Relaxed structures: amorphous SiO2/HfO2 with an oxide layer of 50% Ac and 50% Nb

Each slab has the added oxide between SiO2 below and HfO2 above. Learned potentials melted, quenched and relaxed it. DFT then relaxed only its middle, for up to 12 steps.

A slab (Ac4Hf24Nb4O112Si24), relaxed in r2SCAN:
168
Lattice="10.5 0 0 0 10.5 0 0 0 30" pbc="T T F"
O 1.002 2.716 5.417
O 2.278 7.878 5.438
O 2.104 0.169 5.479
O 9.487 4.816 5.534
O 1.642 5.239 5.545
O 3.65 2.209 5.682
O 10.461 9.365 5.741
Si 2.14 1.703 6.031
Si 0.465 4.179 5.959
Si 1.547 9.244 6.02
O 4.192 6.049 6.124
Si 2.596 6.413 6.143
O 9.032 7.354 6.125
O 7.857 9.764 6.087
O 6.905 5.936 6.182
O 5.622 3.816 6.281
Si 8.516 5.862 6.395
O 6.033 1.217 6.453
Si 4.952 2.414 6.629
Si 9.152 8.893 6.553
Si 5.515 5.344 6.796
Si 6.982 0.121 7.156
O 0.287 3.91 7.549
O 1.738 9.137 7.624
O 2.01 1.713 7.667
O 2.138 6.531 7.698
O 8.753 5.523 7.959
O 6.092 9.52 7.986
O 8.085 0.843 8.139
O 4.447 2.524 8.18
O 9.304 9.105 8.188
O 5.449 5.414 8.432
O 3.814 0.083 8.547
Si 2.284 7.912 8.521
Si 9.769 4.477 8.649
Si 3.244 1.565 8.71
O 3.886 8.082 8.769
Si 4.805 9.402 8.957
Si 8.972 10.372 9.166
O 8.875 3.338 9.391
O 0.136 5.226 9.762
O 1.444 7.796 9.869
Si 5.381 5.128 10.03
O 10.3 0.315 10.053
O 2.621 2.107 10.062
O 4.007 4.325 10.345
O 7.903 10.115 10.374
O 5.135 9.576 10.533
O 6.765 4.411 10.578
Si 8.119 3.545 10.812
O 5.211 6.51 10.86
Si 2.978 3.317 11.074
Si 0.266 4.965 11.341
O 7.703 2.121 11.466
Si 1.394 7.693 11.478
O 1.588 4.043 11.59
Si 0.222 0.099 11.667
Si 7.817 0.508 11.726
O 9.34 4.194 11.787
O 0.718 9.08 11.949
O 0.477 6.435 11.981
O 2.907 7.441 11.976
Si 4.424 6.925 12.225
Si 5.131 9.713 12.154
O 1.256 1.134 12.329
O 3.748 2.576 12.256
O 9.268 0.341 12.485
O 6.533 10.49 12.555
O 3.832 10.445 12.741
O 5.238 8.213 12.811
O 4.399 5.645 13.192
Nb 2.913 1.481 13.622
O 5.784 3.573 14.132
O 3.179 3.491 14.412
Si 4.443 4.545 14.385
Ac 9.886 2.516 14.469
O 9.909 4.959 14.685
O 1.47 1.64 14.832
O 10.233 8.749 14.926
O 7.713 1.129 15.13
O 3.848 0.91 15.214
Nb 6.612 2.597 15.535
O 2.642 8.305 15.635
O 4.46 5.223 15.83
O 7.99 3.703 16.02
Ac 7.828 9.127 16.103
Nb 0.8 8.421 16.295
Nb 9.332 5.244 16.371
O 7.996 6.534 16.365
Hf 3.573 9.807 16.509
O 5.581 9.799 16.737
Ac 2.726 3.047 16.766
O 0.137 3.378 16.762
O 5.447 2.643 16.9
O 0.311 6.57 16.885
O 1.598 10.13 17.042
O 9.76 9.121 17.479
Ac 5.323 6.363 17.874
O 3.919 8.701 18.304
O 4.142 1.155 18.535
O 4.061 4.297 18.506
O 9.418 4.874 18.488
O 9.534 1.334 18.618
O 6.894 8.46 18.553
O 1.555 1.562 18.695
O 6.722 4.531 18.673
O 1.531 4.715 18.731
O 6.774 1.193 18.771
O 1.305 8.193 18.782
Hf 0.345 10.264 18.823
Hf 0.105 3.08 18.925
Hf 5.509 2.895 19.048
Hf 0.393 6.397 19.025
Hf 5.501 10.034 18.956
O 3.916 6.539 19.955
O 9.269 6.729 20.116
Hf 2.889 8.274 20.146
Hf 8.181 1.237 20.206
Hf 2.895 1.262 20.25
Hf 2.945 4.7 20.233
Hf 7.999 4.841 20.165
O 9.261 9.866 20.155
Hf 7.954 8.265 20.267
O 9.209 3.111 20.375
O 4.067 9.965 20.477
O 4.081 2.917 20.555
O 1.503 10.104 20.569
O 6.764 2.984 20.694
O 1.484 3.056 20.688
O 1.519 6.443 20.711
O 6.8 6.511 20.676
O 6.741 10 20.694
O 2.664 1.266 22.342
O 7.911 1.262 22.33
O 2.668 4.763 22.348
O 7.914 4.769 22.332
O 2.665 8.259 22.341
O 7.913 8.26 22.336
O 0.14 1.264 22.531
O 5.385 1.254 22.53
O 0.141 4.761 22.536
O 5.39 4.757 22.539
O 0.139 8.262 22.53
O 5.388 8.255 22.536
Hf 1.258 3.012 22.83
Hf 6.501 3.006 22.814
Hf 1.259 6.512 22.827
Hf 6.507 6.507 22.824
Hf 1.256 10.011 22.821
Hf 6.502 10.007 22.819
Hf 3.92 1.254 23.926
Hf 9.167 1.261 23.915
Hf 3.923 4.754 23.932
Hf 9.168 4.761 23.918
Hf 3.92 8.253 23.927
Hf 9.171 8.261 23.918
O 2.628 3.006 24.305
O 5.072 3.001 24.349
O 7.876 3.013 24.281
O 2.628 6.513 24.303
O 7.878 6.512 24.297
O 10.318 6.513 24.345
O 2.629 10.011 24.293
O 7.876 10.017 24.288
O 10.318 10.011 24.344
O 10.316 3.01 24.351
O 5.072 6.503 24.354
O 5.071 10.003 24.352

A slab (Ac4Hf24Nb4O112Si24), relaxed in r2SCAN:
168
Lattice="10.5 0 0 0 10.5 0 0 0 30" pbc="T T F"
O 3.56 4.599 5.297
O 1.228 3.155 5.5
O 5.62 2.829 5.624
O 6.222 5.467 5.551
O 1.014 5.761 5.65
O 0.452 0.403 5.895
Si 5.069 4.354 5.944
Si 2.032 4.522 5.949
O 6.392 0.08 6.008
O 8.871 6.285 5.965
O 6.923 8.059 6.073
O 0.21 8.219 6.155
Si 7.275 6.494 6.306
Si 0.953 1.858 6.461
Si 10.4 6.647 6.451
Si 6.131 1.59 6.576
Si 10.399 9.663 6.828
Si 7.186 9.444 6.887
O 8.786 9.761 6.998
O 2.431 1.623 7.071
O 7.603 1.926 7.135
O 10.278 2.245 7.515
O 4.848 4.446 7.551
O 2.263 4.556 7.561
O 5.017 1.381 7.729
O 8.531 4.134 7.891
O 7.056 6.276 7.898
Si 8.781 2.547 8.023
O 0.083 6.417 8.062
Si 3.51 1.493 8.263
O 0.661 9.747 8.273
O 6.623 9.384 8.422
Si 3.548 4.322 8.52
Si 7.683 5.137 8.829
O 3.064 0.186 9.072
O 3.448 2.837 9.167
Si 1.554 10.245 9.527
O 8.963 2.236 9.617
Si 10.259 6.235 9.626
O 6.599 4.259 9.698
O 3.751 5.41 9.676
O 8.731 5.766 9.864
Si 6.937 9.563 9.998
O 0.816 5.122 10.132
O 0.722 0.978 10.154
O 8.445 9.103 10.32
O 6.861 0.59 10.556
O 10.4 7.497 10.598
O 5.825 8.619 10.711
O 1.844 9.192 10.71
Si 10.059 1.885 10.773
Si 6.045 3.644 11.127
O 4.924 2.528 11.313
Si 3.912 5.463 11.281
Si 9.324 8.35 11.478
O 0.375 3.047 11.581
Si 1.07 4.506 11.595
O 3.839 7.035 11.664
O 2.701 4.492 11.849
O 5.358 4.981 11.846
O 9.123 1.206 11.939
Si 7.459 1.344 11.882
O 7.334 2.977 11.876
Si 4.861 8.274 11.941
O 8.238 7.355 12.213
Si 2.244 9.438 12.262
O 3.912 9.548 12.29
O 10.054 9.245 12.555
O 1.837 0.374 12.848
O 0.473 5.412 12.788
O 6.827 0.648 13.186
O 5.773 7.921 13.235
Ac 3.826 1.79 13.322
O 1.885 8.267 13.312
Si 7.358 7.58 13.53
Nb 1.438 6.554 14.016
Ac 10.419 0.38 14.33
O 2.97 5.732 14.381
O 7.912 8.902 14.352
O 7.359 6.372 14.57
O 5.004 3.176 14.951
O 1.743 2.044 15.146
Nb 6.711 10.378 15.097
O 4.959 0.424 15.275
O 0.431 6.743 15.476
Ac 5.143 5.675 15.584
O 7.382 1.435 15.765
O 4.025 8.182 16.012
Ac 8.735 7.407 16.431
Nb 5.552 2.272 16.523
O 10.301 9.706 16.458
O 7.013 9.457 16.737
Hf 2.021 2.82 16.909
O 3.298 4.538 16.984
O 6.364 3.825 17.147
O 3.901 1.989 17.309
O 0.372 3.904 17.286
O 6.693 6.397 17.463
Nb 3.775 8.616 17.707
O 1.315 1.237 18.274
O 6.124 1.297 18.347
O 1.992 8.911 18.272
Hf 0.105 9.989 18.367
O 4.335 6.954 18.455
O 8.825 8.641 18.512
O 8.919 0.707 18.651
O 8.977 5.826 18.723
O 5.196 9.354 18.708
Hf 7.191 10.012 18.739
Hf 6.997 4.983 18.817
O 1.714 6.207 18.788
Hf 3.485 5.077 18.885
Hf 0.257 4.802 19.015
O 2.198 3.643 19.311
O 5.133 4.059 19.505
O 7.55 3.264 19.78
Hf 5.53 2.139 20.073
O 0.12 8.638 20.114
Hf 1.738 1.91 20.172
O 10.427 3.23 20.209
Hf 8.861 7.42 20.179
Hf 8.906 1.919 20.251
Hf 1.823 7.612 20.27
Hf 5.189 7.753 20.317
O 7.081 8.64 20.305
O 3.672 1.337 20.521
O 6.982 6.127 20.547
O 3.491 8.699 20.556
O 0.154 0.726 20.705
O 7.076 0.821 20.679
O 3.627 6.121 20.73
O 0.06 6.152 20.752
O 1.837 2.033 22.337
O 5.339 2.036 22.334
O 8.831 2.039 22.338
O 1.853 7.282 22.33
O 5.346 7.285 22.33
O 8.839 7.287 22.337
O 1.845 4.755 22.53
O 5.345 4.757 22.532
O 8.845 4.761 22.54
O 1.842 10.007 22.526
O 5.346 10.01 22.525
O 8.844 10.009 22.529
Hf 0.092 0.623 22.82
Hf 3.593 0.624 22.815
Hf 7.093 0.628 22.817
Hf 0.097 5.87 22.82
Hf 3.597 5.873 22.817
Hf 7.093 5.876 22.822
Hf 1.843 3.287 23.922
Hf 5.342 3.287 23.922
Hf 8.841 3.288 23.927
Hf 1.847 8.535 23.915
Hf 5.346 8.538 23.915
Hf 8.844 8.539 23.92
O 0.087 1.991 24.293
O 3.592 1.993 24.29
O 7.086 1.994 24.295
O 3.591 4.436 24.348
O 0.102 7.241 24.287
O 3.601 7.244 24.288
O 7.091 7.246 24.294
O 0.095 9.682 24.346
O 3.594 9.686 24.34
O 7.096 9.688 24.343
O 0.097 4.433 24.352
O 7.092 4.438 24.352

A slab (Ac4Hf24Nb4O112Si24), relaxed in r2SCAN:
168
Lattice="10.5 0 0 0 10.5 0 0 0 30" pbc="T T F"
O 8.038 7.598 5.383
O 9.515 9.741 5.405
O 1.297 8.131 5.468
O 1.598 0.231 5.633
O 1.614 5.299 5.586
O 8.597 4.931 5.768
O 2.584 2.646 5.882
O 6.602 9.758 5.862
Si 8.099 9.102 6.013
Si 0.568 9.525 5.966
O 4.185 0.449 6.343
Si 8.619 6.443 6.347
Si 1.216 6.733 6.309
O 0.085 3.268 6.38
Si 1.607 3.85 6.39
Si 2.69 1.112 6.465
O 10.165 6.702 6.748
Si 9.147 3.828 6.844
O 7.977 2.748 7.01
Si 5.559 10.349 7.002
O 2.138 6.81 7.644
O 8.351 9.051 7.624
O 0.426 9.484 7.592
O 6.371 1.012 7.749
O 7.773 6.522 7.719
O 2.039 4.202 7.909
O 2.243 1.185 8.035
O 9.152 0.88 8.21
Si 7.746 1.691 8.205
O 5.19 9.317 8.233
O 9.245 4.48 8.352
Si 9.56 9.828 8.38
Si 2.451 5.575 8.657
Si 8.066 5.465 8.9
O 4.051 5.562 8.902
O 4.344 2.969 8.986
O 6.657 4.666 8.979
Si 3.199 1.795 9.267
Si 5.075 4.4 9.454
O 4.042 0.54 9.831
O 7.493 2.075 9.789
O 9.916 9.247 9.824
Si 5.044 9.793 9.774
O 1.572 5.655 10.006
O 8.527 6.146 10.29
O 2.147 2.202 10.438
O 6.467 10.235 10.42
O 4.519 8.553 10.638
Si 7.355 0.961 10.969
O 4.979 4.516 11.049
O 8.8 0.395 11.381
Si 9.665 9.543 11.382
Si 1.502 6.203 11.515
O 2.208 7.678 11.53
Si 8.889 6.628 11.806
Si 3.793 7.924 11.918
O 8.866 8.263 11.946
Si 2.357 2.099 12.048
O 10.491 6.227 12.106
O 0.509 9.829 12.235
O 6.812 1.51 12.403
Si 4.058 4.819 12.388
O 4.547 6.572 12.358
O 3.5 3.169 12.458
O 2.404 5.307 12.518
O 3.002 0.737 12.608
O 1.006 2.372 12.912
O 7.92 6.072 12.924
O 3.713 8.889 13.211
Nb 1.917 9.654 13.511
O 4.869 4.616 13.786
O 9.112 1.105 13.932
Si 7.5 1.267 13.884
Ac 6.162 6.519 14.42
Ac 4.521 2.275 14.541
O 1.342 8.217 14.482
Nb 0.157 1.922 14.618
O 6.816 10.477 14.589
O 7.039 2.555 14.717
O 1.607 0.503 14.803
O 10.186 3.667 14.87
Ac 0.758 5.959 15.236
O 8.34 5.977 15.836
O 2.825 3.552 15.904
O 4.849 8.627 15.881
O 3.13 6.276 16.243
O 5.493 4.422 16.334
Hf 6.266 9.877 16.42
O 10.272 1.538 16.524
O 7.46 8.262 16.528
Ac 8.053 3.676 16.577
O 5.23 1.112 16.723
Nb 3.799 4.578 17.043
Si 8.458 7.101 17.009
O 10.01 7.59 17.108
O 10.452 4.849 17.299
Hf 3.834 7.861 17.398
O 4.946 6.416 18.153
O 2.098 7.782 18.374
O 4.172 9.698 18.436
O 9.333 9.938 18.401
O 6.751 10.292 18.427
Hf 10.395 1.163 18.48
O 4.166 3.121 18.461
O 7.968 6.448 18.457
O 6.777 2.731 18.607
O 9.34 2.973 18.59
O 2.315 4.924 18.586
Hf 5.295 1.314 18.739
Hf 0.192 8.458 18.869
Nb 0.26 4.374 19.012
O 1.322 10.287 19.072
O 1.258 2.601 19.258
O 0.141 6.387 19.538
Hf 7.951 9.978 20.036
Hf 3.012 3.286 20.103
Hf 2.324 6.449 20.143
Hf 5.459 6.42 20.073
Hf 2.997 9.71 20.057
O 3.672 1.21 20.177
Hf 7.962 2.863 20.177
O 9.157 1.147 20.259
O 3.938 7.791 20.315
O 9.312 4.503 20.432
Hf 8.631 6.434 20.372
O 9.26 8.37 20.362
O 3.995 5.086 20.513
O 6.789 4.934 20.646
O 6.728 7.978 20.632
O 6.59 1.166 20.665
O 1.444 8.29 20.731
O 1.449 4.632 20.79
O 2.613 2.956 22.322
O 7.865 2.956 22.326
O 2.615 6.456 22.319
O 7.867 6.455 22.325
O 2.615 9.956 22.32
O 7.865 9.956 22.324
O 0.085 2.957 22.517
O 5.335 2.954 22.516
O 0.086 6.456 22.516
O 5.339 6.455 22.515
O 0.087 9.956 22.513
O 5.337 9.956 22.517
Hf 1.201 1.207 22.803
Hf 6.453 1.206 22.809
Hf 1.2 4.707 22.803
Hf 6.452 4.704 22.807
Hf 1.202 8.206 22.801
Hf 6.453 8.205 22.806
Hf 3.864 2.953 23.907
Hf 9.115 2.955 23.91
Hf 3.865 6.455 23.903
Hf 9.116 6.456 23.909
Hf 3.865 9.954 23.906
Hf 9.118 9.954 23.907
O 2.57 1.208 24.278
O 5.012 1.205 24.333
O 7.822 1.208 24.284
O 10.263 1.204 24.33
O 2.569 4.71 24.277
O 5.01 4.704 24.329
O 7.82 4.707 24.282
O 10.262 4.706 24.331
O 2.571 8.209 24.276
O 5.012 8.204 24.329
O 7.821 8.208 24.282
O 10.264 8.206 24.329

A slab (Ac4Hf24Nb4O112Si24), relaxed in r2SCAN:
168
Lattice="10.5 0 0 0 10.5 0 0 0 30" pbc="T T F"
O 3.55 8.438 5.245
O 6.117 7.909 5.306
O 0.806 8.001 5.439
O 8.722 7.001 5.477
O 2.307 5.9 5.686
O 5.354 0.035 5.904
O 6.654 5.325 5.947
Si 2.321 7.546 5.867
Si 4.986 8.916 5.931
Si 7.18 6.887 6.037
O 6.625 2.439 6.308
Si 10.06 7.42 6.343
Si 6.469 0.862 6.829
O 7.717 10.283 6.772
O 0.992 3.598 6.88
Si 6.401 3.985 6.889
Si 1.484 5.181 6.934
O 0.138 6.085 7.104
O 9.618 8.591 7.395
O 4.889 4.062 7.459
O 7.299 7.582 7.522
O 2.421 7.739 7.481
O 4.834 8.659 7.537
Si 8.091 9.01 7.76
O 7.447 4.266 8.089
Si 1.266 2.675 8.214
O 2.571 5.163 8.16
O 0.709 1.144 8.327
Si 3.432 8.661 8.332
O 2.777 10.134 8.324
O 2.889 2.609 8.406
O 6.251 1.048 8.453
Si 3.678 4.028 8.526
Si 1.435 10.458 9.118
O 8.043 9.243 9.341
O 0.72 9.041 9.39
O 0.707 3.551 9.454
Si 7.442 4.298 9.736
O 3.755 8.236 9.888
Si 6.341 1.4 10.043
O 4.114 4.34 9.992
O 6.86 2.897 10.205
O 8.95 4.364 10.265
O 6.425 5.371 10.526
O 1.778 0.577 10.552
O 4.858 1.517 10.723
Si 10.368 3.819 10.797
O 7.329 0.502 10.93
Si 0.335 8.516 10.879
Si 8.113 9.556 10.947
O 10.035 7.126 10.95
Si 4.938 5.055 11.144
Si 3.407 7.886 11.438
O 9.745 9.651 11.37
O 10.458 2.381 11.584
O 1.801 8.138 11.586
Si 1.36 1.587 11.707
O 4.075 6.353 11.683
O 2.585 2.699 11.752
O 0.504 4.926 11.835
Si 4.197 2.378 11.926
O 7.417 8.553 11.943
O 4.881 3.846 12.264
Si 10.007 6.2 12.317
O 8.559 5.643 12.61
O 4.037 8.677 12.726
O 1.507 0.649 13.018
O 4.18 1.398 13.224
O 0.162 6.952 13.605
Ac 7.13 7.008 13.751
Si 2.768 1.021 13.958
Ac 2.081 5.282 14.241
Si 3.783 8.721 14.368
O 5.38 5.516 14.742
O 2.329 2.255 14.836
O 2.71 7.624 14.847
O 3.09 10.176 14.83
O 0.114 4.463 15.084
O 5.244 8.643 15.097
O 9.793 0.716 15.309
Ac 0.275 8.825 15.601
O 8.053 8.678 15.656
O 8.218 5.861 15.89
O 3.382 4.646 16.297
Nb 9.66 5.028 16.53
Nb 5.124 5.16 16.49
Nb 10.282 1.802 16.688
Nb 6.547 8.754 16.678
Ac 3.459 2.067 16.881
O 8.984 3.178 16.864
O 0.41 6.644 16.899
O 5.761 3.476 17.026
O 1.084 0.205 17.103
O 5.821 6.939 17.12
O 5.987 10.44 17.103
O 1.166 3.121 17.172
O 7.395 8.638 18.649
O 10.084 1.551 18.697
O 10.027 5.009 18.679
O 10.129 8.691 18.664
O 4.803 5.208 18.772
O 4.846 1.659 18.886
O 2.142 8.562 18.854
O 2.196 1.672 19.037
O 7.338 1.665 19.007
O 2.049 5.14 18.978
O 7.316 5.147 18.953
Hf 0.821 6.895 18.978
O 4.936 8.663 18.956
Hf 0.907 10.3 19.116
Hf 0.907 3.417 19.224
Hf 6.136 3.39 19.175
Hf 6.017 6.869 19.271
Hf 6.036 10.463 19.252
Hf 8.778 8.642 20.297
Hf 8.77 1.618 20.409
Hf 8.741 5.104 20.376
Hf 3.459 5.174 20.427
O 9.89 6.872 20.444
Hf 3.47 8.622 20.421
Hf 3.546 1.663 20.514
O 9.898 3.348 20.592
O 4.673 3.448 20.61
O 9.901 10.37 20.575
O 4.634 6.864 20.715
O 4.64 10.416 20.719
O 2.108 6.904 20.837
O 7.394 6.965 20.821
O 2.127 10.338 20.84
O 7.388 10.299 20.815
O 2.144 3.41 20.899
O 7.395 3.412 20.869
O 3.276 1.643 22.537
O 8.525 1.64 22.535
O 3.277 5.131 22.535
O 8.525 5.137 22.535
O 3.279 8.632 22.531
O 8.532 8.634 22.535
O 0.746 1.635 22.726
O 5.997 1.637 22.729
O 0.747 5.134 22.726
O 5.998 5.135 22.732
O 0.752 8.635 22.733
O 6.002 8.633 22.724
Hf 1.866 3.386 23.018
Hf 7.115 3.386 23.017
Hf 1.866 6.884 23.013
Hf 7.118 6.884 23.017
Hf 1.863 10.387 23.016
Hf 7.115 10.387 23.011
Hf 4.528 1.635 24.122
Hf 9.777 1.635 24.12
Hf 4.529 5.133 24.123
Hf 9.78 5.134 24.12
Hf 4.531 8.633 24.115
Hf 9.778 8.634 24.122
O 0.426 3.383 24.543
O 3.233 3.392 24.496
O 5.677 3.382 24.547
O 8.484 3.392 24.493
O 0.428 6.882 24.543
O 3.235 6.886 24.485
O 5.678 6.887 24.544
O 8.486 6.887 24.492
O 0.422 10.387 24.545
O 3.232 10.388 24.487
O 5.673 10.382 24.536
O 8.479 10.389 24.488

A slab (Ac4Hf24Nb4O112Si24), relaxed in r2SCAN:
168
Lattice="10.5 0 0 0 10.5 0 0 0 30" pbc="T T F"
O 10.174 3.996 5.331
O 0.719 6.55 5.399
O 10.313 9.225 5.492
O 7.575 3.194 5.633
O 9.475 1.37 5.722
O 2.319 4.42 5.709
O 6.128 1.006 5.809
Si 9.132 2.937 6.039
O 4.923 3.544 5.984
Si 0.816 5 5.963
Si 0.765 8.012 6.102
O 2.261 8.677 6.163
Si 6.217 2.586 6.31
O 4.152 6.164 6.252
Si 10.264 0.127 6.376
O 5.412 8.695 6.386
Si 3.755 4.588 6.482
O 3.888 0.28 6.562
O 1.303 0.606 6.592
Si 5.433 10.312 6.703
Si 2.505 10.096 6.965
Si 4.936 7.294 7.128
O 9.269 3.171 7.644
O 0.504 5.069 7.561
O 6.242 6.45 7.575
O 0.287 7.834 7.647
O 9.679 10.195 7.839
O 6.409 2.52 7.935
O 3.454 4.271 8.046
O 8.171 8.088 7.996
O 6.099 10.469 8.186
Si 9.75 4.507 8.429
O 4.032 7.667 8.432
Si 9.619 8.668 8.397
O 8.523 5.543 8.555
Si 7.463 6.754 8.568
O 2.544 9.824 8.557
Si 6.594 1.3 8.996
Si 3.259 8.66 9.441
Si 3.112 4.145 9.604
O 10.262 3.92 9.829
O 7.777 2.02 9.915
O 2.117 2.914 9.866
O 6.962 7.237 10.003
O 9.918 8.627 9.959
O 5.6 1.052 10.314
O 2.304 7.805 10.442
O 4.23 9.434 10.418
O 3.678 5.127 10.616
Si 0.702 2.948 10.783
O 10.366 6.319 11.294
Si 5.217 10.321 11.295
O 0.198 1.583 11.401
Si 10.014 7.894 11.378
Si 7.494 2.575 11.47
Si 7.035 7.712 11.529
O 6.296 3.721 11.689
O 6.278 9.127 11.825
O 1.127 3.986 11.989
O 8.548 8.105 12.017
O 8.772 3.479 12.056
Si 2.187 7.826 12.065
O 6.475 6.446 12.297
O 0.716 8.611 12.254
O 7.436 1.29 12.404
Si 0.589 5.398 12.447
O 4.674 0.275 12.738
Si 6.143 4.927 12.795
O 1.881 6.352 12.839
O 3.491 8.177 12.904
Ac 9.416 0.532 13.356
Si 8.84 4.044 13.586
O 4.763 5.091 13.587
O 10.011 5.191 13.649
O 7.39 4.743 13.886
Nb 5.342 9.608 14.163
Hf 3.65 6.546 14.341
O 9.497 8.302 14.483
O 9.122 2.804 14.588
O 5.408 7.754 14.552
O 6.984 10.032 14.637
O 2.151 8.037 15.153
O 2.539 5.121 15.374
O 0.385 10.463 15.458
Nb 0.385 8.611 15.603
O 4.334 10.101 15.744
O 6.428 2.436 15.843
Ac 7.732 7.002 15.988
Nb 8.025 2.958 16.422
O 8.45 4.789 16.449
O 3.986 6.849 16.485
Hf 3.388 8.682 16.796
O 8.695 1.245 16.893
O 9.982 7.647 16.955
O 4.717 4.283 17.136
Nb 3.062 4.995 17.13
O 6.566 8.588 17.539
Ac 6.12 0.682 17.645
O 1.593 9.038 17.558
Ac 0.49 0.962 17.792
O 1.881 3.555 17.78
O 7.237 2.972 18.369
O 1.791 6.088 18.499
O 4.218 9.236 18.61
O 6.911 6.003 18.734
O 9.855 2.831 18.803
O 4.631 2.462 18.929
O 4.354 6.024 18.915
O 9.729 6.033 18.931
Hf 0.335 7.792 18.926
O 9.808 9.539 18.852
Hf 5.725 4.236 19.076
Hf 0.5 4.438 19.143
Hf 5.772 7.654 19.089
O 2.16 0.813 19.749
O 7.373 0.691 19.806
Hf 8.42 2.528 20.221
O 1.965 7.98 20.234
Hf 3.313 2.441 20.354
O 2.02 4.262 20.438
Hf 8.314 6.027 20.368
Hf 3.043 6.135 20.389
O 7.271 7.987 20.352
Hf 3.211 9.662 20.372
Hf 8.576 9.698 20.4
O 7.233 4.234 20.558
O 4.518 4.308 20.809
O 9.754 4.357 20.843
O 4.479 7.823 20.824
O 9.774 7.782 20.794
O 4.422 0.743 20.913
O 9.676 0.894 20.882
O 3.326 2.577 22.475
O 8.577 2.579 22.479
O 3.318 6.063 22.478
O 8.568 6.063 22.479
O 3.325 9.567 22.477
O 8.577 9.567 22.477
O 0.6 2.569 22.669
O 5.851 2.572 22.672
O 0.594 6.065 22.674
O 5.843 6.071 22.678
O 0.601 9.563 22.666
O 5.847 9.568 22.673
Hf 4.736 0.821 22.961
Hf 9.987 0.816 22.959
Hf 4.73 4.319 22.964
Hf 9.977 4.316 22.965
Hf 4.73 7.818 22.965
Hf 9.982 7.814 22.962
Hf 2.068 2.568 24.057
Hf 7.319 2.571 24.062
Hf 2.063 6.063 24.061
Hf 7.314 6.069 24.065
Hf 2.067 9.564 24.057
Hf 7.317 9.568 24.059
O 3.358 0.82 24.426
O 8.61 0.821 24.426
O 3.354 4.317 24.435
O 8.604 4.319 24.44
O 3.355 7.816 24.432
O 8.607 7.816 24.43
O 0.919 0.814 24.484
O 6.17 0.82 24.487
O 0.913 4.315 24.491
O 6.163 4.319 24.494
O 0.916 7.817 24.49
O 6.166 7.823 24.495
